Relaxed structures from a DFT study of interstitial O in a stack of amorphous HfO2 between Ti3AlC(001) electrodes

They can include metastable forms and reference structures, such as a clean host or a free molecule. Learned potentials proposed many of the starting structures, and made any amorphous part.

A periodic cell (Al24C16Hf63O127Ti56, net moment 0.7 μB), relaxed in r2SCAN:
286
Lattice="11.7866 0 0 0 11.7866 0 0.6227 -0.4848 26.7096" pbc="T T T"
Al 10.194 2.452 0.036
Ti 1.813 8.128 0.001
Al 7.429 11.068 0.015
Al 4.399 2.147 0.068
Al 1.637 10.855 0.069
Al 7.405 5.132 0.234
Al 4.544 7.984 0.16
Ti 0.063 6.656 1.811
Ti 8.943 9.588 1.773
Ti 5.943 0.703 1.949
Ti 8.933 0.798 1.929
Ti 0.059 3.697 1.928
Ti 2.979 3.671 1.86
Ti 8.976 6.699 1.944
Ti 2.992 0.673 2.049
C 1.539 2.185 1.988
C 4.486 5.121 2.028
C 10.372 5.181 1.955
Ti 2.974 6.544 2.019
C 7.465 8.1 1.968
Ti 0.096 9.585 1.985
Ti 5.991 9.561 2.002
C 4.479 11 1.988
C 10.386 11.057 1.99
C 7.411 2.208 2.061
Ti 5.918 3.627 2.149
Ti 8.882 3.713 2.126
C 1.549 8.077 2.074
Ti 0.079 0.719 2.208
Ti 5.985 6.602 2.197
Ti 3.067 9.491 2.202
Al 10.397 8.112 4.046
Ti 7.538 8.246 4.05
Ti 7.406 2.055 4.127
Al 4.474 2.158 4.105
Al 10.361 2.226 4.092
Ti 1.593 2.324 4.068
Ti 4.336 5.034 4.113
Al 1.522 5.116 4.093
Al 7.468 5.124 4.093
Ti 10.525 5.228 4.057
Ti 1.446 7.921 4.12
Al 4.502 8.055 4.098
Al 1.537 11.013 4.105
Al 7.439 11.047 4.086
Ti 10.236 10.994 4.079
Ti 4.621 11.07 4.1
Ti 5.969 6.594 5.966
Ti 8.931 6.643 6.039
Ti 3.05 9.51 6.033
Ti 3.008 0.702 6.127
Ti 11.789 0.782 6.056
C 1.535 2.186 6.106
Ti 5.956 3.635 6.138
Ti 8.955 3.625 6.129
C 10.388 5.158 6.122
C 7.422 8.085 6.116
Ti 11.829 9.551 6.108
C 7.418 2.184 6.2
C 4.496 5.112 6.207
Ti 2.986 6.538 6.205
C 1.548 8.081 6.191
Ti 5.985 9.581 6.242
C 4.473 11.003 6.199
C 10.37 11.057 6.152
Ti 5.935 0.706 6.318
Ti 8.867 0.706 6.347
Ti 3.078 3.58 6.337
Ti 11.889 3.703 6.297
Ti 8.858 9.607 6.289
Ti 11.879 6.604 6.374
Al 7.453 5.195 7.935
Al 1.487 11.059 7.946
Al 4.566 7.916 7.983
Al 10.31 8.085 8.041
Al 1.678 5.095 8.109
Al 4.435 2.009 8.203
Ti 1.52 2.062 8.162
Al 10.389 2.227 8.196
Ti 10.174 5.206 8.186
Ti 7.429 7.9 8.197
Ti 1.776 8.437 8.211
Al 7.332 11.085 8.232
Ti 7.412 2.419 8.272
Ti 4.846 5.023 8.303
Ti 4.213 10.913 8.316
Ti 10.406 10.918 8.258
O 4.098 1.104 9.91
O 1.621 5.271 9.939
O 10.561 2.581 10.029
Hf 11.915 6.901 9.963
O 6.731 11.173 9.956
O 1.286 2.231 10.098
O 10.672 5.279 10.073
Hf 3.383 6.517 10.216
O 7.393 8.087 10.238
O 4.203 10.086 10.161
O 10.184 10.788 10.222
O 7.333 2.405 10.263
O 1.877 8.028 10.547
O 4.747 4.942 10.612
Hf 9.315 8.957 10.749
Hf 11.278 0.66 10.838
Hf 6.547 6.121 10.805
Hf 12.025 3.927 10.863
O 1.363 11.529 10.923
Hf 5.961 1.017 10.973
Hf 5.945 9.521 11.07
O 4.978 7.534 11.156
Hf 2.488 9.907 11.165
Hf 2.712 1.55 11.436
O 8.293 5.201 11.401
O 10.877 7.904 11.398
Hf 8.657 3.102 11.702
O 9.618 1.339 11.864
O 0.35 5.87 12.007
O 8.091 10.087 12.028
O 4.55 2.41 12.09
O 2.173 3.529 12.17
O 5.438 11.197 12.181
O 10.533 3.929 12.358
Hf 10.011 6.032 12.462
O 3.084 6.26 12.547
O 8.693 7.625 12.492
O 7.203 1.133 12.606
O 0.795 1.527 12.556
O 2.978 -0.077 12.737
O 3.702 9.219 12.745
O 10.998 11.31 12.659
Hf 4.117 4.276 12.755
O 1.15 9.445 12.844
O 5.792 5.655 12.927
O 6.171 8.662 12.935
Hf 8.99 -0.155 13.013
Hf 1.099 7.432 13.078
O 7.538 3.521 13.298
Hf 4.573 7.49 13.41
Hf 1.026 11.385 13.526
Hf 7.885 8.718 13.922
Hf 1.064 2.937 14.021
Hf 4.602 10.797 13.974
O 11.143 7.19 14.056
O 9.096 5.566 14.324
O 9.497 9.983 14.29
Hf 6.765 1.894 14.464
O 8.677 1.022 14.615
O 5.365 3.528 14.645
O 2.887 4.001 14.595
O 0.353 4.844 14.584
Hf 6.978 5.047 14.626
O 6.776 10.584 14.563
O 4.857 0.96 14.733
O 11.263 2.154 14.793
O 2.228 7.531 14.782
O 2.085 1.47 15.033
O 6.987 7.207 15.005
O 4.558 6.298 15.152
O 4.648 8.859 15.192
O 2.746 10.709 15.2
O 12.007 11.071 15.348
Hf 10.614 5.956 15.687
Hf 3.802 2.485 15.786
O 7.898 3.242 15.757
O 0.829 5.215 15.933
Hf 9.803 1.974 16.015
Hf 10.573 9.806 15.966
Hf 2.89 5.747 16.096
Hf 2.817 8.934 16.163
O 6.8 0.928 16.447
O 8.588 8.99 16.38
Hf 7.562 10.851 16.393
O 9.57 -0.257 16.545
O 10.22 4.001 16.551
O 6.571 5.219 16.734
Hf 5.806 7.545 16.654
O 11.079 7.857 16.689
Hf 1.659 0.09 16.82
O 9.116 6.275 17.037
O 3.516 4.169 17.056
O 6.161 9.692 17.224
O 1.348 9.852 17.318
O 11.527 1.044 17.382
O 2.243 2.054 17.433
Hf 8.41 4.404 17.422
O 2.013 7.208 17.387
O 4.976 2.353 17.599
O 3.659 -0.171 17.678
O 4.479 6.35 17.694
O 3.986 8.736 17.878
O 8.964 1.954 17.996
Hf 9.081 8.001 18.143
O 10.424 9.782 18.16
Hf 6.896 1.497 18.347
O 7.042 7.42 18.302
Hf 5.084 4.416 18.372
Hf 0.457 8.371 18.425
O 7.865 11.437 18.481
Hf 9.904 0.036 18.598
Hf 0.561 2.437 18.725
O 7.017 3.516 18.735
Hf 4.967 10.362 18.731
Hf 3.525 1.489 19.061
O 11.781 4.296 19.099
O 1.648 0.326 19.158
O 8.936 5.006 19.312
Hf 3.309 7.17 19.271
O 10.71 7.262 19.394
O 5.445 0.525 19.51
O 3.562 5.242 19.743
O 10.859 1.571 19.826
O 1.474 7.448 19.919
O 2.045 2.773 20.006
O 8.492 8.563 20.005
O 4.79 3.018 20.085
O 6.088 5.39 20.074
O 0.47 9.711 20.078
O 6.218 9.618 20.208
Hf 10.665 5.346 20.251
Hf 6.741 7.402 20.343
O 3.586 10.011 20.282
O 9.362 -0.355 20.646
Hf 7.652 4.112 20.693
O 4.697 7.654 20.666
O 7.647 1.936 20.788
Hf 1.858 11.004 20.944
O 3.457 0.908 21.124
Hf 9.618 1.546 21.346
O 9.665 3.699 21.431
Hf 8.036 10.027 21.379
Hf 4.508 4.817 21.522
O 8.06 6.122 21.456
Hf 11.618 8.364 21.513
Hf 5.373 1.558 21.582
O 0.834 0.764 21.816
O 11.302 6.247 21.92
Hf 4.831 9.502 21.94
Hf 1.909 2.47 21.987
O 6.173 11.34 22.09
O 6.251 3.538 22.197
O 6.87 8.417 22.288
O 9.818 8.906 22.271
O 3.73 3.166 22.492
O 0.562 3.853 22.602
O 3.032 5.661 22.604
O 1.358 7.728 22.58
O 0.652 10.124 22.612
O 5.64 6.073 22.794
O 3.201 10.593 22.764
O 10.508 1.673 23.099
Hf 7.494 6.598 23.334
O 4.016 8.283 23.346
O 8.362 10.718 23.29
Hf 1.109 5.837 23.412
Hf 10.395 3.82 23.571
O 5.163 1.404 23.667
O 8.384 4.616 23.667
Hf 12.082 0.227 23.774
O 2.174 1.543 23.892
Hf 2.083 9.036 23.926
Hf 6.886 -0.075 24.189
Hf 6.814 3.473 24.278
Hf 4.154 6.453 24.275
Hf 9.668 9.275 24.302
Hf 3.652 -0.004 24.603
O 7.746 1.749 24.613
O 4.983 4.469 24.631
O 11.278 5.317 24.587
O 5.293 10.549 24.573
Hf 3.56 3.004 24.711
O 8.442 7.677 24.689
O 11.362 8.256 24.748
O 10.696 10.933 24.682
O 2.228 4.538 24.848
O 2.198 7.099 24.802
O 1.736 10.908 24.911
O 10.334 3.089 25.371
O 11.956 1.038 25.676
Ti 10.924 4.688 26.544
Al 11.217 7.773 26.522
Ti 7.899 7.484 26.594
Ti 5.143 10.272 26.601
Ti 1.83 1.524 26.657
Ti 7.963 1.81 26.695
Al 2.097 4.612 26.694
Ti 5.393 4.704 26.661
Ti 11.132 10.995 26.652

A periodic cell (Al24C16Hf63O127Ti56, net moment 1.3 μB), relaxed in r2SCAN:
286
Lattice="11.7866 0 0 0 11.7866 0 0.6227 -0.4848 26.7096" pbc="T T T"
Al 10.205 2.436 0.036
Al 1.459 5.098 0.012
Ti 1.778 8.123 0.016
Al 7.431 11.108 0.009
Al 4.326 2.142 0.061
Al 1.619 10.882 0.08
Al 7.362 5.173 0.247
Al 4.527 8 0.195
Ti 0.045 6.661 1.823
Ti 8.92 9.61 1.776
Ti 5.933 0.717 1.945
Ti 8.931 0.827 1.923
Ti 2.963 3.681 1.897
Ti 11.815 3.696 1.938
Ti 8.958 6.719 1.944
C 1.522 2.201 2
C 7.386 2.223 2.038
C 10.348 5.19 1.969
Ti 2.957 6.563 2.046
C 7.445 8.118 1.972
Ti 0.07 9.59 1.981
Ti 5.982 9.589 2.004
C 4.46 11.021 2.005
C 10.369 11.071 1.989
Ti 2.984 0.698 2.08
Ti 5.892 3.639 2.133
Ti 8.852 3.731 2.128
C 4.462 5.138 2.054
C 1.528 8.093 2.083
Ti 0.08 0.715 2.197
Ti 5.968 6.619 2.213
Ti 3.045 9.513 2.197
Ti 7.393 2.077 4.12
Al 4.466 2.175 4.114
Al 10.347 2.232 4.096
Ti 1.573 2.329 4.074
Ti 4.333 5.045 4.129
Al 1.504 5.131 4.101
Al 7.446 5.134 4.1
Ti 10.502 5.239 4.065
Ti 1.43 7.947 4.126
Al 4.488 8.082 4.106
Al 10.379 8.127 4.055
Ti 7.523 8.264 4.055
Al 1.52 11.025 4.118
Ti 10.229 11.014 4.085
Ti 4.611 11.085 4.115
Al 7.429 11.068 4.091
Ti 5.957 6.607 5.975
Ti 8.913 6.656 6.048
Ti 3.002 0.726 6.13
Ti 11.777 0.795 6.087
C 1.523 2.204 6.104
Ti 8.943 3.641 6.138
C 10.373 5.174 6.129
C 7.407 8.101 6.121
Ti 3.04 9.531 6.053
Ti 11.817 9.567 6.123
C 7.412 2.201 6.2
Ti 5.942 3.647 6.161
C 4.484 5.129 6.22
Ti 2.981 6.564 6.19
C 1.535 8.098 6.193
C 4.462 11.025 6.22
C 10.356 11.069 6.164
Ti 5.935 0.721 6.322
Ti 3.064 3.601 6.338
Ti 11.872 3.716 6.299
Ti 5.971 9.598 6.251
Ti 8.841 9.622 6.296
Ti 8.859 0.723 6.36
Ti 11.868 6.618 6.37
Al 7.442 5.203 7.952
Al 4.56 7.936 7.992
Al 10.3 8.095 8.041
Al 1.485 11.081 7.95
Al 1.674 5.129 8.104
Al 4.431 2.024 8.206
Ti 1.524 2.097 8.153
Al 10.386 2.247 8.213
Ti 10.168 5.231 8.193
Ti 7.418 7.909 8.202
Ti 1.778 8.445 8.206
Al 7.318 11.1 8.243
Ti 7.404 2.417 8.286
Ti 4.826 5.062 8.322
Ti 4.235 10.944 8.347
Ti 10.398 10.913 8.273
O 4.114 1.103 9.892
O 1.638 5.314 9.929
O 6.679 11.18 9.948
O 10.582 2.583 10.047
Hf 11.919 6.925 9.972
O 1.332 2.298 10.061
O 10.685 5.295 10.066
O 7.395 8.095 10.229
O 4.163 10.047 10.16
O 10.215 10.78 10.235
O 7.324 2.386 10.27
Hf 3.397 6.552 10.308
O 4.767 4.974 10.62
O 1.88 8.061 10.559
Hf 6.563 6.146 10.832
Hf 9.299 8.962 10.773
O 1.393 11.574 10.825
Hf 11.285 0.668 10.893
Hf 0.277 3.952 10.861
Hf 5.955 1.013 11.036
Hf 5.924 9.521 11.09
O 5.007 7.538 11.167
Hf 2.481 9.944 11.252
Hf 2.698 1.575 11.424
O 8.293 5.219 11.412
O 10.877 7.923 11.405
Hf 8.72 3.125 11.655
O 9.558 1.311 11.839
O 0.368 5.899 11.991
O 8.092 10.09 12.012
O 4.539 2.405 12.076
O 2.171 3.584 12.136
O 5.393 11.167 12.183
O 10.573 3.952 12.347
O 0.794 1.584 12.505
Hf 10.035 6.055 12.473
O 8.678 7.612 12.497
O 3.118 6.302 12.628
O 2.958 -0.093 12.705
O 7.162 1.052 12.661
O 11.028 11.38 12.701
Hf 4.142 4.268 12.793
O 3.691 9.165 12.781
O 6.194 8.667 12.933
O 1.126 9.512 12.869
Hf 8.99 -0.178 13.042
O 5.757 5.652 13.018
Hf 1.061 7.484 13.089
O 7.618 3.466 13.259
Hf 4.641 7.5 13.546
Hf 1.052 11.495 13.618
Hf 1.04 3.092 13.99
O 11.072 7.159 14.018
Hf 7.887 8.712 13.967
Hf 4.571 10.812 14.015
O 9.564 9.937 14.252
O 9.17 5.511 14.375
Hf 6.802 1.866 14.489
O 2.946 3.949 14.529
O 8.705 0.979 14.638
O 5.437 3.519 14.603
Hf 7.08 4.995 14.617
O 6.863 10.57 14.565
O 4.864 0.961 14.733
O 11.21 2.297 14.683
O 0.638 5.008 14.805
O 2.024 1.501 14.926
O 6.857 7.182 14.94
O 1.903 7.541 14.875
O 4.681 9.012 15.16
O 2.705 10.687 15.177
O 11.988 11.133 15.401
O 4.197 6.655 15.485
O 7.989 3.221 15.722
Hf 10.722 5.867 15.673
Hf 3.814 2.481 15.786
Hf 9.883 1.923 16.011
Hf 2.349 5.543 16.028
Hf 10.627 9.759 15.952
Hf 2.856 8.802 16.134
O 8.638 8.941 16.316
O 6.803 0.888 16.449
Hf 7.618 10.832 16.422
O 9.628 -0.281 16.552
O 6.657 5.216 16.64
O 10.347 3.912 16.695
Hf 5.77 7.504 16.708
O 11.142 7.783 16.674
Hf 1.674 0.054 16.845
O 3.734 4.308 16.866
O 9.243 6.196 17.075
O 6.23 9.643 17.238
O 11.566 1.203 17.346
O 2.351 2.016 17.331
O 1.148 4.548 17.259
O 1.39 9.772 17.268
Hf 8.447 4.349 17.42
O 2.057 7.162 17.436
O 3.743 -0.22 17.587
O 4.963 2.311 17.594
O 8.929 1.944 17.949
O 4.039 8.665 17.855
O 4.829 6.371 18.075
Hf 9.154 7.97 18.108
O 10.478 9.755 18.116
Hf 0.555 3.018 18.328
O 7.185 7.373 18.266
Hf 6.896 1.466 18.354
Hf 5.055 4.385 18.388
Hf 0.499 8.338 18.427
O 7.909 11.428 18.494
Hf 9.969 0.099 18.592
O 6.977 3.5 18.683
Hf 4.969 10.328 18.675
Hf 3.495 1.439 18.988
O 1.782 0.11 19.056
O 8.893 4.889 19.322
Hf 3.333 7.113 19.292
O 5.429 0.483 19.518
O 10.728 7.289 19.459
O 11.674 4.34 19.639
O 10.812 1.663 19.75
O 1.971 2.719 19.788
O 3.515 5.176 19.808
O 1.504 7.489 19.971
O 8.522 8.565 19.976
O 4.793 2.981 20.096
O 12.248 9.717 20.067
O 6.106 5.332 20.183
O 6.229 9.561 20.164
Hf 6.763 7.376 20.251
O 3.621 9.957 20.266
Hf 10.447 5.478 20.457
O 9.414 -0.365 20.637
O 7.656 1.886 20.694
Hf 7.615 4.008 20.657
O 4.721 7.589 20.727
Hf 1.885 10.988 20.864
O 3.393 0.913 21.08
Hf 9.686 1.551 21.293
Hf 8.062 10.022 21.316
O 8.183 6.135 21.398
Hf 5.337 1.502 21.525
Hf 4.516 4.792 21.541
Hf 11.665 8.383 21.516
O 9.55 3.674 21.569
O 0.79 0.726 21.726
Hf 1.827 2.462 21.775
Hf 4.866 9.443 21.888
O 11.244 6.306 22.094
O 6.168 11.291 22.063
O 6.236 3.447 22.226
O 6.901 8.39 22.238
O 9.834 8.91 22.26
O 3.618 3.172 22.443
O 0.583 3.852 22.631
O 1.402 7.711 22.586
O 0.685 10.103 22.626
O 3.076 5.674 22.673
O 3.243 10.553 22.751
O 5.731 5.999 22.896
O 10.582 1.668 23.095
Hf 7.576 6.634 23.252
O 8.352 10.712 23.27
Hf 1.095 5.825 23.437
O 4.08 8.271 23.386
O 5.073 1.322 23.597
Hf 10.414 3.762 23.587
Hf 12.113 0.231 23.723
O 8.412 4.687 23.724
O 2.149 1.507 23.766
Hf 2.133 9.028 23.891
Hf 6.875 -0.067 24.144
Hf 6.829 3.586 24.264
Hf 4.168 6.446 24.288
Hf 9.68 9.286 24.269
Hf 3.663 0.004 24.522
O 7.657 1.796 24.558
Hf 3.454 2.996 24.624
O 11.303 5.247 24.649
O 5.294 10.56 24.615
O 4.943 4.412 24.665
O 8.406 7.727 24.688
O 10.732 10.924 24.674
O 2.22 7.107 24.818
O 11.322 8.212 24.763
O 2.194 4.538 24.885
O 1.784 10.893 24.918
O 10.217 3.049 25.408
O 11.976 1.05 25.651
Al 11.183 7.757 26.529
Ti 10.883 4.672 26.56
Ti 7.881 7.517 26.591
Ti 5.164 10.326 26.624
Ti 11.13 11.002 26.638
Ti 1.82 1.522 26.67
Ti 7.977 1.858 26.652
Ti 5.333 4.719 26.694

A periodic cell (Al24C16Hf63O127Ti56, net moment 1.4 μB), relaxed in r2SCAN:
286
Lattice="11.7866 0 0 0 11.7866 0 0.6227 -0.4848 26.7096" pbc="T T T"
Al 10.208 2.434 0.039
Al 1.461 5.101 0.012
Ti 1.776 8.124 0.016
Al 7.433 11.105 0.007
Al 4.323 2.137 0.06
Al 1.619 10.885 0.08
Al 7.361 5.172 0.247
Al 4.527 8 0.196
Ti 0.043 6.661 1.825
Ti 8.921 9.608 1.776
Ti 5.933 0.716 1.945
Ti 8.929 0.825 1.923
Ti 2.964 3.68 1.896
Ti 11.816 3.697 1.938
Ti 8.957 6.717 1.945
C 1.522 2.201 2.002
C 7.386 2.222 2.037
C 10.348 5.19 1.969
Ti 2.956 6.562 2.046
C 7.445 8.117 1.972
Ti 0.071 9.59 1.98
Ti 5.984 9.59 2.004
C 4.46 11.02 2.004
C 10.37 11.07 1.99
Ti 2.983 0.696 2.078
Ti 5.891 3.638 2.131
Ti 8.853 3.73 2.128
C 4.462 5.137 2.054
C 1.528 8.092 2.083
Ti 0.078 0.716 2.197
Ti 5.967 6.619 2.213
Ti 3.046 9.512 2.195
Ti 7.391 2.077 4.119
Al 4.465 2.174 4.114
Al 10.346 2.231 4.097
Ti 1.573 2.329 4.074
Ti 4.334 5.044 4.129
Al 1.504 5.131 4.101
Al 7.445 5.133 4.1
Ti 10.501 5.238 4.066
Ti 1.429 7.947 4.126
Al 4.488 8.081 4.106
Al 10.38 8.126 4.056
Ti 7.523 8.263 4.055
Al 1.52 11.024 4.117
Ti 10.23 11.012 4.086
Ti 4.611 11.084 4.114
Al 7.429 11.067 4.09
Ti 5.957 6.607 5.975
Ti 8.913 6.656 6.048
Ti 3.002 0.725 6.13
Ti 11.778 0.794 6.086
C 1.523 2.204 6.105
Ti 8.942 3.641 6.138
C 10.373 5.173 6.13
C 7.407 8.1 6.121
Ti 3.04 9.53 6.053
Ti 11.817 9.566 6.124
C 7.412 2.2 6.199
Ti 5.941 3.645 6.163
C 4.484 5.129 6.22
Ti 2.981 6.563 6.189
C 1.535 8.098 6.194
C 4.461 11.025 6.219
C 10.356 11.069 6.164
Ti 5.935 0.72 6.321
Ti 3.064 3.601 6.338
Ti 11.871 3.715 6.3
Ti 5.972 9.598 6.251
Ti 8.841 9.621 6.297
Ti 8.859 0.722 6.357
Ti 11.868 6.617 6.371
Al 7.441 5.202 7.952
Al 4.559 7.936 7.992
Al 10.299 8.095 8.042
Al 1.485 11.08 7.951
Al 1.674 5.129 8.104
Al 4.431 2.023 8.206
Ti 1.526 2.096 8.154
Al 10.385 2.244 8.213
Ti 10.166 5.23 8.194
Ti 7.418 7.908 8.202
Ti 1.779 8.444 8.207
Al 7.32 11.102 8.243
Ti 7.405 2.415 8.285
Ti 4.824 5.061 8.322
Ti 4.236 10.941 8.346
Ti 10.396 10.913 8.272
O 4.116 1.108 9.893
O 1.637 5.313 9.929
O 6.678 11.18 9.947
O 10.586 2.581 10.047
Hf 11.919 6.923 9.972
O 1.337 2.302 10.06
O 10.684 5.294 10.068
O 7.395 8.095 10.229
O 4.163 10.049 10.161
O 10.218 10.777 10.235
O 7.322 2.389 10.27
Hf 3.396 6.552 10.308
O 4.766 4.973 10.623
O 1.879 8.061 10.56
Hf 6.562 6.146 10.831
Hf 9.3 8.961 10.773
O 1.394 11.577 10.826
Hf 11.285 0.667 10.892
Hf 0.276 3.95 10.863
Hf 5.955 1.013 11.034
Hf 5.925 9.521 11.091
O 5.007 7.538 11.168
Hf 2.481 9.945 11.251
Hf 2.699 1.577 11.424
O 8.291 5.217 11.413
O 10.879 7.922 11.406
Hf 8.715 3.121 11.659
O 9.557 1.308 11.834
O 0.366 5.896 11.992
O 8.092 10.09 12.011
O 4.539 2.405 12.079
O 2.172 3.585 12.136
O 5.395 11.169 12.184
O 10.57 3.949 12.348
O 0.793 1.587 12.503
Hf 10.033 6.052 12.472
O 8.678 7.612 12.496
O 3.117 6.304 12.629
O 2.959 -0.092 12.706
O 7.164 1.057 12.659
O 11.028 11.382 12.702
Hf 4.141 4.269 12.792
O 3.692 9.167 12.781
O 6.195 8.667 12.934
O 1.125 9.513 12.868
Hf 8.991 -0.179 13.042
O 5.755 5.653 13.022
Hf 1.058 7.486 13.087
O 7.614 3.47 13.262
Hf 4.641 7.502 13.546
Hf 1.052 11.498 13.618
Hf 1.041 3.094 13.991
O 11.07 7.159 14.017
Hf 7.888 8.712 13.967
Hf 4.569 10.814 14.015
O 9.567 9.936 14.249
O 9.168 5.512 14.375
Hf 6.802 1.868 14.489
O 2.946 3.951 14.531
O 8.707 0.983 14.635
O 5.437 3.519 14.606
Hf 7.077 4.997 14.62
O 6.869 10.571 14.564
O 4.865 0.961 14.734
O 11.213 2.295 14.685
O 0.636 5.008 14.808
O 2.026 1.502 14.924
O 6.856 7.182 14.942
O 1.898 7.543 14.875
O 4.682 9.015 15.159
O 2.706 10.687 15.178
O 11.989 11.133 15.401
O 4.192 6.662 15.488
O 7.989 3.221 15.724
Hf 10.721 5.869 15.671
Hf 3.815 2.482 15.785
Hf 9.883 1.924 16.01
Hf 2.347 5.543 16.03
Hf 10.628 9.759 15.95
Hf 2.857 8.8 16.131
O 8.638 8.941 16.314
O 6.806 0.887 16.448
Hf 7.618 10.83 16.423
O 9.628 -0.281 16.55
O 6.655 5.215 16.643
O 10.348 3.911 16.696
Hf 5.769 7.506 16.709
O 11.141 7.783 16.674
Hf 1.676 0.052 16.846
O 3.735 4.309 16.867
O 9.242 6.196 17.074
O 6.23 9.643 17.239
O 11.566 1.201 17.346
O 2.351 2.015 17.331
O 1.149 4.545 17.261
O 1.391 9.771 17.267
Hf 8.448 4.348 17.42
O 2.056 7.161 17.437
O 3.744 -0.219 17.588
O 4.964 2.311 17.593
O 8.931 1.943 17.949
O 4.039 8.665 17.855
O 4.829 6.373 18.076
Hf 9.155 7.97 18.107
O 10.479 9.755 18.114
Hf 0.555 3.016 18.329
O 7.186 7.372 18.265
Hf 6.897 1.465 18.354
Hf 5.058 4.386 18.386
Hf 0.5 8.338 18.427
O 7.91 11.427 18.494
Hf 9.971 0.099 18.59
O 6.978 3.499 18.683
Hf 4.968 10.328 18.675
Hf 3.497 1.44 18.988
O 1.784 0.11 19.056
O 8.894 4.888 19.322
Hf 3.334 7.114 19.294
O 5.431 0.483 19.517
O 10.728 7.288 19.458
O 11.676 4.34 19.64
O 10.815 1.664 19.75
O 1.972 2.718 19.788
O 3.516 5.177 19.807
O 1.503 7.489 19.971
O 8.523 8.566 19.975
O 4.795 2.982 20.095
O 12.249 9.718 20.066
O 6.107 5.331 20.183
O 6.229 9.56 20.164
Hf 6.764 7.376 20.251
O 3.621 9.955 20.266
Hf 10.448 5.478 20.457
O 9.416 -0.365 20.636
O 7.657 1.885 20.692
Hf 7.617 4.007 20.657
O 4.722 7.588 20.729
Hf 1.887 10.987 20.864
O 3.395 0.913 21.079
Hf 9.689 1.55 21.293
Hf 8.062 10.023 21.315
O 8.184 6.135 21.398
Hf 5.34 1.5 21.524
Hf 4.517 4.791 21.539
Hf 11.666 8.383 21.515
O 9.552 3.673 21.569
O 0.793 0.725 21.727
Hf 1.829 2.462 21.776
Hf 4.868 9.442 21.89
O 11.245 6.306 22.094
O 6.171 11.291 22.061
O 6.239 3.445 22.226
O 6.901 8.39 22.238
O 9.835 8.91 22.259
O 3.619 3.171 22.443
O 0.585 3.852 22.63
O 1.403 7.711 22.585
O 0.687 10.102 22.624
O 3.076 5.673 22.672
O 3.246 10.552 22.75
O 5.732 5.995 22.898
O 10.584 1.667 23.095
Hf 7.576 6.633 23.252
O 8.353 10.711 23.269
Hf 1.095 5.825 23.436
O 4.081 8.268 23.386
O 5.075 1.32 23.595
Hf 10.416 3.761 23.588
Hf 12.116 0.229 23.724
O 8.414 4.686 23.723
O 2.151 1.506 23.768
Hf 2.136 9.027 23.89
Hf 6.877 -0.068 24.145
Hf 6.832 3.586 24.262
Hf 4.167 6.441 24.288
Hf 9.681 9.284 24.269
Hf 3.667 0.003 24.523
O 7.659 1.796 24.557
Hf 3.453 2.996 24.625
O 11.306 5.244 24.649
O 5.296 10.556 24.611
O 4.946 4.408 24.668
O 8.404 7.727 24.688
O 10.734 10.921 24.674
O 2.22 7.109 24.818
O 11.321 8.209 24.762
O 2.199 4.543 24.885
O 1.788 10.891 24.916
O 10.22 3.048 25.41
O 11.977 1.048 25.651
Al 11.183 7.755 26.529
Ti 10.882 4.671 26.56
Ti 7.884 7.514 26.592
Ti 5.168 10.328 26.623
Ti 11.129 11.001 26.638
Ti 1.822 1.522 26.671
Ti 7.979 1.858 26.651
Ti 5.334 4.721 26.696
